Relaxed structures: SrSnO3/LaScO3 on CaZr0.5Sn0.5O3(001)

Each layer is strained to the substrate's lattice, and an alloy is one ordered cell. In a superlattice, the layers' middles were held while the interfaces relaxed.

Bulk SrSnO3, strained in its (001) plane, started from a⁻a⁻c⁺ tilts (SrSnO3), relaxed in r2SCAN:
{"group": "Pnma", "cell": {"a": 5.632, "b": 8.201, "c": 5.632}, "sites": [["O", "4c", 0.0107, 0.25, 0.0597], ["O", "8d", 0.2094, 0.0318, 0.7091], ["Sn", "4a", 0, 0, 0], ["Sr", "4c", 0.0269, 0.75, 0.4951]]}

Bulk SrSnO3, strained in its (001) plane, started from a⁻a⁻c⁻ tilts (SrSnO3), relaxed in r2SCAN:
{"group": "C2/c", "cell": {"a": 9.965, "b": 5.632, "c": 5.632, "beta": 124.08}, "sites": [["O", "4e", 0, 0.2772, 0.75], ["O", "8f", 0.2384, 0.0524, 0.6861], ["Sn", "4c", 0.25, 0.25, 0], ["Sr", "4e", 0, 0.2541, 0.25]]}

Bulk LaScO3, strained in its (001) plane, started from a⁻a⁻c⁺ tilts (LaScO3), relaxed in r2SCAN:
{"group": "Pnma", "cell": {"a": 5.632, "b": 8.221, "c": 5.632}, "sites": [["La", "4c", 0.0381, 0.75, 0.4892], ["O", "4c", 0.0263, 0.25, 0.0943], ["O", "8d", 0.2039, 0.0519, 0.7045], ["Sc", "4a", 0, 0, 0]]}

Bulk LaScO3, strained in its (001) plane, started from a⁻a⁻c⁻ tilts (LaScO3), relaxed in r2SCAN:
{"group": "C2/c", "cell": {"a": 9.979, "b": 5.632, "c": 5.632, "beta": 124.34}, "sites": [["La", "4e", 0, 0.2332, 0.25], ["O", "4e", 0, 0.3531, 0.75], ["O", "8f", 0.1894, 0.0003, 0.689], ["Sc", "4c", 0.25, 0.25, 0]]}

A superlattice of the two layers (11 La, 72 O, 11 Sc, 13 Sn and 13 Sr atoms), relaxed in r2SCAN:
120
Lattice="5.632 0 0 0 5.632 0 0 0 49.262" pbc="T T T"
O 3.987 1.214 0.413
O 4.428 3.999 0.42
O 0.485 0.143 2.068
La 5.583 2.601 2.058
O 2.335 2.934 2.058
La 2.84 5.443 2.055
O 3.954 1.14 3.7
O 4.495 3.951 3.703
Sc 5.622 0.001 4.11
Sc 2.831 2.819 4.127
O 1.144 1.682 4.52
O 1.679 4.497 4.511
La 2.756 0.214 6.166
O 3.345 2.669 6.167
La 0.062 3.032 6.166
O 5.103 5.482 6.168
O 1.152 1.668 7.795
O 1.664 4.484 7.795
Sc 0 0 8.221
Sc 2.816 2.816 8.221
O 3.968 1.148 8.648
O 4.48 3.964 8.648
O 0.531 0.148 10.277
La 5.571 2.601 10.277
O 2.285 2.964 10.277
La 2.877 5.417 10.277
O 3.968 1.148 11.905
O 4.48 3.964 11.905
Sc 0 0 12.332
Sc 2.816 2.816 12.332
O 1.152 1.668 12.759
O 1.664 4.484 12.759
La 2.755 0.215 14.387
O 3.347 2.668 14.387
La 0.061 3.031 14.387
O 5.101 5.484 14.387
O 1.149 1.669 16.013
O 1.664 4.485 16.016
Sc 5.627 0.003 16.442
Sc 2.818 2.815 16.443
O 3.96 1.141 16.867
O 4.484 3.962 16.875
O 0.518 0.152 18.493
La 5.573 2.608 18.516
O 2.303 2.953 18.489
La 2.867 5.419 18.509
O 3.96 1.148 20.139
O 4.479 3.954 20.197
Sc 0.014 0.005 20.542
Sc 2.791 2.809 20.539
O 1.099 1.708 20.908
O 1.62 4.446 20.889
Sr 2.771 0.176 22.538
La 0.05 3.033 22.514
O 3.278 2.736 22.645
O 5.241 5.513 22.647
O 1.163 1.657 24.312
O 1.614 4.421 24.322
Sn 5.621 0.005 24.66
Sn 2.837 2.811 24.659
O 3.998 1.181 24.996
O 4.462 3.992 24.979
O 0.38 0.07 26.702
Sr 5.601 2.651 26.723
O 2.452 2.879 26.705
Sr 2.86 5.459 26.727
O 4.008 1.185 28.488
O 4.448 4.004 28.484
Sn 2.816 2.812 28.757
Sn 0.009 5.63 28.757
O 1.186 1.63 29.033
O 1.638 4.446 29.029
Sr 2.791 0.15 30.816
O 3.158 2.754 30.807
Sr 0.03 2.967 30.816
O 5.295 5.568 30.806
O 1.178 1.637 32.599
O 1.638 4.453 32.599
Sn 0 0 32.86
Sn 2.816 2.816 32.86
O 3.994 1.179 33.121
O 4.454 3.995 33.121
O 0.336 0.06 34.91
Sr 5.604 2.665 34.91
O 2.48 2.876 34.91
Sr 2.844 5.481 34.91
O 3.994 1.179 36.699
O 4.454 3.995 36.699
Sn 0 0 36.961
Sn 2.816 2.816 36.961
O 1.178 1.637 37.222
O 1.638 4.453 37.222
Sr 2.788 0.151 39.011
O 3.152 2.756 39.011
Sr 0.028 2.967 39.011
O 5.296 5.572 39.011
O 1.181 1.631 40.79
O 1.637 4.448 40.79
Sn 2.815 2.814 41.06
Sn 0.002 5.629 41.062
O 3.996 1.177 41.319
O 4.454 3.993 41.319
O 0.347 0.059 43.112
Sr 5.604 2.657 43.105
O 2.469 2.877 43.104
Sr 2.847 5.475 43.107
O 4.002 1.187 44.869
O 4.45 3.995 44.867
Sn 2.826 2.814 45.151
Sn 5.628 5.629 45.165
O 1.197 1.627 45.434
O 1.639 4.44 45.434
Sr 2.787 0.159 47.196
O 3.201 2.743 47.213
Sr 0.053 2.982 47.193
O 5.282 5.558 47.189
O 1.154 1.699 49.014
O 1.699 4.499 49.025
Sc 0.029 0.006 49.22
Sn 2.803 2.826 49.247
